Relaxed structures: I-42d CuAlTe2(110) on Pm-3m BaSnO3(100)

2 cells of CuAlTe2(110) on 6 of BaSnO3(100), with [1-10] along [010]; the film is strained by +3.4% and −3.1% in the plane and −0.8% along its normal. The learned potential PET-MAD placed the film on the substrate, for up to three pairs of terminations. DFT then relaxed up to 6 Å on each side of the interface, with the rest of the substrate held and the rest of the film rigid, and the same atoms of each slab alone.

The interface (18 Al, 30 Ba, 18 Cu, 90 O, 30 Sn and 36 Te atoms), relaxed in r2SCAN+rVV10:
222
Lattice="8.2465 0 0 0 12.3698 0 0 0 51.84" pbc="T T F"
O 2.059 2.06 6.802
O 6.182 2.06 6.802
O 2.059 6.183 6.802
O 6.182 6.183 6.802
O 2.059 10.307 6.802
O 6.182 10.307 6.802
Ba 0.001 -0.001 6.926
Ba 4.125 -0.001 6.926
Ba 0.001 4.122 6.926
Ba 4.125 4.122 6.926
Ba 0.001 8.245 6.926
Ba 4.125 8.245 6.926
Sn 2.061 2.059 8.841
Sn 6.184 2.059 8.841
Sn 2.061 6.183 8.841
Sn 6.184 6.183 8.841
Sn 2.061 10.306 8.841
Sn 6.184 10.306 8.841
O 0 2.06 8.862
O 4.123 2.06 8.862
O 2.062 4.122 8.863
O 6.185 4.122 8.863
O 0 6.183 8.862
O 4.123 6.183 8.862
O 2.062 8.245 8.863
O 6.185 8.245 8.863
O 0 10.306 8.862
O 4.123 10.306 8.862
O 2.062 12.368 8.863
O 6.185 12.368 8.863
O 2.061 2.062 10.912
O 6.184 2.062 10.912
Ba 4.121 4.12 10.941
Ba 8.244 4.12 10.941
O 2.061 6.185 10.912
O 6.184 6.185 10.912
Ba 4.121 8.244 10.941
Ba 8.244 8.244 10.941
O 2.061 10.309 10.912
O 6.184 10.309 10.912
Ba 4.121 12.367 10.941
Ba 8.244 12.367 10.941
O 2.062 0 12.975
O 6.185 0 12.975
O 0 2.062 12.975
Sn 2.062 2.062 12.975
O 4.123 2.062 12.975
Sn 6.185 2.062 12.975
O 2.062 4.123 12.975
O 6.185 4.123 12.975
O 0 6.185 12.975
Sn 2.062 6.185 12.975
O 4.123 6.185 12.975
Sn 6.185 6.185 12.975
O 2.062 8.246 12.975
O 6.185 8.246 12.975
O 0 10.308 12.975
Sn 2.062 10.308 12.975
O 4.123 10.308 12.975
Sn 6.185 10.308 12.975
Ba 0 0 15.037
Ba 4.123 0 15.037
O 2.062 2.062 15.037
O 6.185 2.062 15.037
Ba 0 4.123 15.037
Ba 4.123 4.123 15.037
O 2.062 6.185 15.037
O 6.185 6.185 15.037
Ba 0 8.246 15.037
Ba 4.123 8.246 15.037
O 2.062 10.308 15.037
O 6.185 10.308 15.037
O 2.062 0 17.098
O 6.185 0 17.098
O 0 2.062 17.098
Sn 2.062 2.062 17.098
O 4.123 2.062 17.098
Sn 6.185 2.062 17.098
O 2.062 4.123 17.098
O 6.185 4.123 17.098
O 0 6.185 17.098
Sn 2.062 6.185 17.098
O 4.123 6.185 17.098
Sn 6.185 6.185 17.098
O 2.062 8.246 17.098
O 6.185 8.246 17.098
O 0 10.308 17.098
Sn 2.062 10.308 17.098
O 4.123 10.308 17.098
Sn 6.185 10.308 17.098
Ba 0 0 19.16
Ba 4.123 0 19.16
O 2.062 2.062 19.16
O 6.185 2.062 19.16
Ba 0 4.123 19.16
Ba 4.123 4.123 19.16
O 2.062 6.185 19.16
O 6.185 6.185 19.16
Ba 0 8.246 19.16
Ba 4.123 8.246 19.16
O 2.062 10.308 19.16
O 6.185 10.308 19.16
Sn 2.048 2.044 21.233
Sn 6.186 2.036 21.239
O 4.12 2.076 21.162
O 2.006 4.115 21.192
O 6.235 4.11 21.213
O 0.004 6.239 21.217
Sn 2.057 6.204 21.199
O 4.131 6.178 21.176
Sn 6.199 6.202 21.226
O 2.078 8.264 21.234
O 6.176 8.263 21.235
Sn 2.054 10.317 21.244
Sn 6.189 10.319 21.24
O 8.246 10.306 21.212
O 2.073 12.367 21.205
O 6.165 12.365 21.197
O 8.239 2.041 21.266
O 4.12 10.312 21.28
Ba 4.124 4.083 22.983
Ba 8.231 4.178 23.218
O 2.114 6.162 23.238
Ba 4.153 8.262 23.216
Ba 4.106 0.033 23.278
Ba 8.232 0.021 23.265
O 2.143 1.962 23.327
O 6.183 6.173 23.302
Ba 8.236 8.282 23.316
O 1.97 10.398 23.341
O 6.258 10.387 23.331
O 6.069 1.919 23.352
O 4.13 10.482 25.047
O 8.223 2.443 25.065
O 5.68 4.146 25.06
O 2.515 4.167 25.089
O 2.145 8.168 25.09
O 6.137 8.159 25.131
Sn 2.114 6.198 25.286
Sn 6.197 6.174 25.45
Sn 6.087 10.148 25.423
Sn 2.171 10.15 25.418
O 8.204 10.392 25.411
Sn 1.93 2.145 25.451
Sn 6.272 2.136 25.493
O 0.109 5.99 25.474
O 4.054 2.21 25.638
O 1.498 0.149 25.683
O 6.745 0.128 25.784
O 4.084 5.958 25.869
Al 4.104 4.071 26.112
Al 0.031 11.848 26.518
Cu 7.872 5.287 27.421
Te 1.81 3.776 27.926
Te 6.036 3.661 27.993
Te 1.728 10.375 28.142
Te 6.092 10.436 28.197
Cu 3.874 11.461 28.579
Te 3.826 6.88 29.642
Te 8.061 6.956 29.668
Te 8.031 0.74 29.802
Al 5.849 8.404 29.894
Cu 1.882 8.485 29.931
Te 4.008 1.05 30.083
Al 1.726 2.362 30.121
Cu 6.179 2.388 30.184
Al 8.052 5.573 31.937
Cu 3.888 5.685 31.882
Te 1.791 10.113 31.949
Te 5.905 4.066 32.043
Te 6.044 10.07 32.014
Al 3.943 11.64 32.03
Cu 8.019 11.728 31.963
Te 1.912 4.038 32.121
Te 8.079 0.867 34.071
Cu 1.859 2.432 34.101
Al 5.97 2.429 34.113
Te 3.955 7.052 34.071
Al 1.847 8.614 34.113
Cu 5.982 8.617 34.101
Te 3.872 0.85 34.152
Te 7.995 7.035 34.152
Te 1.811 3.943 36.18
Al 3.909 5.521 36.218
Cu 8.043 5.525 36.226
Te 5.934 10.128 36.18
Cu 3.92 11.71 36.226
Al 8.032 11.706 36.218
Te 6.017 3.959 36.261
Te 1.894 10.144 36.261
Te 3.955 0.867 38.293
Al 1.847 2.429 38.335
Cu 5.982 2.432 38.323
Te 8.079 7.052 38.293
Cu 1.859 8.617 38.323
Al 5.97 8.614 38.335
Te 7.995 0.85 38.374
Te 3.872 7.035 38.374
Te 5.939 3.934 40.389
Al 7.995 5.546 40.437
Te 1.815 10.119 40.389
Al 3.872 11.731 40.437
Te 1.875 3.996 40.476
Cu 3.938 5.539 40.506
Te 5.998 10.181 40.476
Cu 8.061 11.724 40.506
Te 3.835 0.924 42.537
Te 8.2 0.941 42.525
Al 6.021 2.374 42.53
Te 4.076 7.126 42.525
Te 7.958 7.109 42.537
Al 1.898 8.559 42.53
Cu 1.979 2.788 42.758
Cu 6.102 8.973 42.758
Al 3.692 4.914 43.847
Al 7.815 11.099 43.847
Cu 8.042 5.048 43.965
Cu 3.919 11.233 43.965
Te 5.908 3.844 44.663
Te 1.784 10.028 44.663
Te 1.734 3.905 45.038
Te 5.857 10.09 45.038

The strained slab of I-42d CuAlTe2(110) alone (18 Al, 18 Cu and 36 Te atoms), relaxed in r2SCAN+rVV10:
72
Lattice="8.2465 0 0 0 12.3698 0 0 0 30.72" pbc="T T F"
Te 6.08 3.901 6.553
Te 1.956 10.087 6.553
Te 1.89 3.878 6.888
Te 6.013 10.063 6.888
Cu 8.014 5.072 7.581
Cu 3.89 11.257 7.581
Al 4.116 4.933 7.717
Al 8.239 11.118 7.717
Cu 5.841 2.768 8.825
Cu 1.718 8.953 8.825
Te 3.972 0.935 9.019
Te 7.86 0.955 9.05
Al 1.791 2.403 9.031
Te 3.737 7.14 9.049
Te 8.095 7.12 9.019
Al 5.914 8.588 9.03
Te 5.922 4.004 11.094
Cu 3.871 5.568 11.085
Al 8.053 5.551 11.131
Te 1.799 10.189 11.094
Al 3.93 11.736 11.131
Cu 7.994 11.752 11.085
Te 1.881 3.948 11.186
Te 6.005 10.133 11.186
Te 8.056 0.878 13.209
Cu 1.836 2.443 13.24
Te 3.933 7.063 13.209
Cu 5.96 8.628 13.24
Te 3.849 0.861 13.291
Al 5.948 2.44 13.252
Te 7.973 7.046 13.291
Al 1.825 8.625 13.252
Te 1.789 3.954 15.319
Te 5.912 10.139 15.319
Te 5.995 3.971 15.4
Al 3.886 5.533 15.356
Cu 8.02 5.536 15.365
Te 1.871 10.156 15.4
Cu 3.897 11.721 15.365
Al 8.01 11.718 15.356
Te 3.933 0.878 17.431
Te 8.056 7.063 17.431
Te 7.973 0.861 17.513
Al 1.825 2.44 17.474
Cu 5.96 2.443 17.462
Te 3.849 7.046 17.513
Cu 1.836 8.628 17.462
Al 5.948 8.625 17.474
Te 5.916 3.945 19.528
Te 1.793 10.13 19.528
Te 1.853 4.007 19.615
Cu 3.915 5.55 19.644
Al 7.973 5.558 19.576
Te 5.976 10.192 19.615
Al 3.849 11.742 19.576
Cu 8.039 11.735 19.644
Te 3.812 0.935 21.676
Te 8.177 0.952 21.664
Al 5.998 2.386 21.669
Te 4.054 7.137 21.664
Te 7.936 7.12 21.676
Al 1.875 8.571 21.669
Cu 1.956 2.799 21.897
Cu 6.08 8.984 21.897
Al 3.669 4.925 22.986
Al 7.793 11.11 22.986
Cu 8.02 5.059 23.104
Cu 3.897 11.244 23.104
Te 5.885 3.855 23.802
Te 1.762 10.04 23.802
Te 1.712 3.917 24.177
Te 5.835 10.101 24.177

The interface (18 Al, 30 Ba, 18 Cu, 90 O, 30 Sn and 36 Te atoms), relaxed in r2SCAN+rVV10:
222
Lattice="8.2465 0 0 0 12.3698 0 0 0 53.76" pbc="T T F"
O 4.122 2.059 7.343
O 8.245 2.059 7.343
O 2.064 4.122 7.343
O 6.187 4.122 7.343
O 4.122 6.182 7.343
O 8.245 6.182 7.343
O 2.064 8.245 7.343
O 6.187 8.245 7.343
O 4.122 10.306 7.343
O 8.245 10.306 7.343
O 2.064 12.368 7.343
O 6.187 12.368 7.343
Sn 2.06 2.06 7.362
Sn 6.183 2.06 7.362
Sn 2.06 6.184 7.362
Sn 6.183 6.184 7.362
Sn 2.06 10.307 7.362
Sn 6.183 10.307 7.362
Ba 4.122 4.12 9.334
Ba 8.245 4.12 9.334
Ba 4.122 8.243 9.334
Ba 8.245 8.243 9.334
Ba 4.122 12.366 9.334
Ba 8.245 12.366 9.334
O 2.062 2.061 9.388
O 6.185 2.061 9.388
O 2.062 6.184 9.388
O 6.185 6.184 9.388
O 2.062 10.307 9.388
O 6.185 10.307 9.388
O 0.001 2.061 11.444
Sn 2.062 2.06 11.45
O 4.124 2.061 11.444
Sn 6.186 2.06 11.45
O 2.064 4.122 11.445
O 6.187 4.122 11.445
O 0.001 6.185 11.444
Sn 2.062 6.183 11.45
O 4.124 6.185 11.444
Sn 6.186 6.183 11.45
O 2.064 8.245 11.445
O 6.187 8.245 11.445
O 0.001 10.308 11.444
Sn 2.062 10.306 11.45
O 4.124 10.308 11.444
Sn 6.186 10.306 11.45
O 2.064 12.368 11.445
O 6.187 12.368 11.445
Ba 0 0 13.505
Ba 4.123 0 13.505
O 2.062 2.062 13.505
O 6.185 2.062 13.505
Ba 0 4.123 13.505
Ba 4.123 4.123 13.505
O 2.062 6.185 13.505
O 6.185 6.185 13.505
Ba 0 8.246 13.505
Ba 4.123 8.246 13.505
O 2.062 10.308 13.505
O 6.185 10.308 13.505
O 2.062 0 15.566
O 6.185 0 15.566
O 0 2.062 15.566
Sn 2.062 2.062 15.566
O 4.123 2.062 15.566
Sn 6.185 2.062 15.566
O 2.062 4.123 15.566
O 6.185 4.123 15.566
O 0 6.185 15.566
Sn 2.062 6.185 15.566
O 4.123 6.185 15.566
Sn 6.185 6.185 15.566
O 2.062 8.246 15.566
O 6.185 8.246 15.566
O 0 10.308 15.566
Sn 2.062 10.308 15.566
O 4.123 10.308 15.566
Sn 6.185 10.308 15.566
Ba 0 0 17.628
Ba 4.123 0 17.628
O 2.062 2.062 17.628
O 6.185 2.062 17.628
Ba 0 4.123 17.628
Ba 4.123 4.123 17.628
O 2.062 6.185 17.628
O 6.185 6.185 17.628
Ba 0 8.246 17.628
Ba 4.123 8.246 17.628
O 2.062 10.308 17.628
O 6.185 10.308 17.628
O 2.062 0 19.689
O 6.185 0 19.689
O 0 2.062 19.689
Sn 2.062 2.062 19.689
O 4.123 2.062 19.689
Sn 6.185 2.062 19.689
O 2.062 4.123 19.689
O 6.185 4.123 19.689
O 0 6.185 19.689
Sn 2.062 6.185 19.689
O 4.123 6.185 19.689
Sn 6.185 6.185 19.689
O 2.062 8.246 19.689
O 6.185 8.246 19.689
O 0 10.308 19.689
Sn 2.062 10.308 19.689
O 4.123 10.308 19.689
Sn 6.185 10.308 19.689
O 2.07 2.061 21.717
O 6.189 6.175 21.744
Ba 4.123 8.237 21.749
Ba 8.245 8.236 21.746
O 6.184 10.324 21.732
Ba 4.154 12.35 21.732
Ba 8.216 12.351 21.734
O 6.181 2.063 21.789
Ba 4.158 4.16 21.751
Ba 8.212 4.16 21.753
O 2.056 6.104 21.757
O 2.063 10.406 21.756
Sn 2.064 2.079 23.695
O 2.057 8.254 23.69
O 0 10.339 23.749
O 6.183 0.018 23.763
O 6.183 4.116 23.759
O 0.004 6.176 23.785
Sn 2.062 6.189 23.839
O 4.117 6.178 23.762
Sn 6.181 6.176 23.84
O 6.185 8.246 23.762
Sn 2.062 10.31 23.828
O 4.122 10.324 23.753
Sn 6.182 10.297 23.795
Sn 6.188 2.086 23.891
O 2.064 0.077 24.001
O 0.073 2.059 23.965
O 4.054 2.067 23.99
O 2.061 4.072 23.989
O 6.165 6.191 25.846
O 2.085 6.298 25.84
Ba 4.089 8.237 25.797
Ba 0.004 8.264 25.761
O 2.059 10.236 25.83
O 6.192 10.344 25.814
Ba 4.235 12.251 25.805
Ba 8.136 12.257 25.803
O 6.208 2.049 25.882
Ba 4.126 4.221 25.983
Ba 8.236 4.227 25.981
O 2.034 2.991 27.26
Al 2.136 2.305 28.81
Te 0.348 6.736 28.905
Te 4.129 0.682 29.135
Te 0.018 0.713 29.184
Te 4.423 6.773 29.191
Cu 6.152 1.948 29.75
Cu 2.296 7.997 29.788
Al 6.656 7.686 30.243
Te 1.945 3.787 31.164
Cu 0.013 5.601 31.179
Te 6.239 10.063 31.235
Te 6.29 3.902 31.288
Al 4.043 5.28 31.321
Te 2.271 10.021 31.25
Al 0.144 11.571 31.28
Cu 4.191 11.701 31.269
Cu 2.142 2.361 33.302
Cu 6.256 8.506 33.276
Te 0.174 0.717 33.441
Te 4.173 0.764 33.367
Al 6.316 2.281 33.38
Te 4.255 6.887 33.424
Te 0.06 6.95 33.365
Al 2.19 8.494 33.383
Te 2.197 3.816 35.453
Te 6.237 3.799 35.534
Al 0.089 5.378 35.495
Cu 4.224 5.381 35.483
Te 2.114 9.984 35.534
Te 6.321 10.001 35.453
Cu 0.101 11.566 35.483
Al 4.213 11.563 35.495
Te 0.053 0.707 37.562
Te 4.259 0.724 37.643
Al 2.151 2.286 37.6
Cu 6.285 2.289 37.608
Te 0.136 6.909 37.643
Te 4.176 6.892 37.562
Cu 2.162 8.474 37.608
Al 6.274 8.471 37.6
Te 6.321 3.816 39.675
Cu 0.101 5.381 39.706
Al 4.213 5.378 39.717
Te 2.197 10.001 39.675
Al 0.089 11.563 39.717
Cu 4.224 11.566 39.706
Te 2.114 3.799 39.756
Te 6.237 9.984 39.756
Te 4.181 0.698 41.771
Al 6.237 2.311 41.819
Te 0.058 6.883 41.771
Al 2.114 8.495 41.819
Te 0.117 0.76 41.858
Cu 2.18 2.303 41.888
Te 4.241 6.945 41.858
Cu 6.303 8.488 41.888
Te 2.319 3.89 43.907
Te 6.2 3.873 43.919
Al 0.14 5.324 43.912
Te 2.077 10.058 43.919
Te 6.442 10.075 43.907
Al 4.263 11.508 43.912
Cu 4.344 5.737 44.14
Cu 0.221 11.922 44.14
Al 1.934 1.678 45.23
Al 6.057 7.863 45.23
Cu 6.285 1.812 45.347
Cu 2.161 7.997 45.347
Te 4.15 0.608 46.045
Te 0.027 6.793 46.045
Te 8.223 0.669 46.42
Te 4.1 6.854 46.42
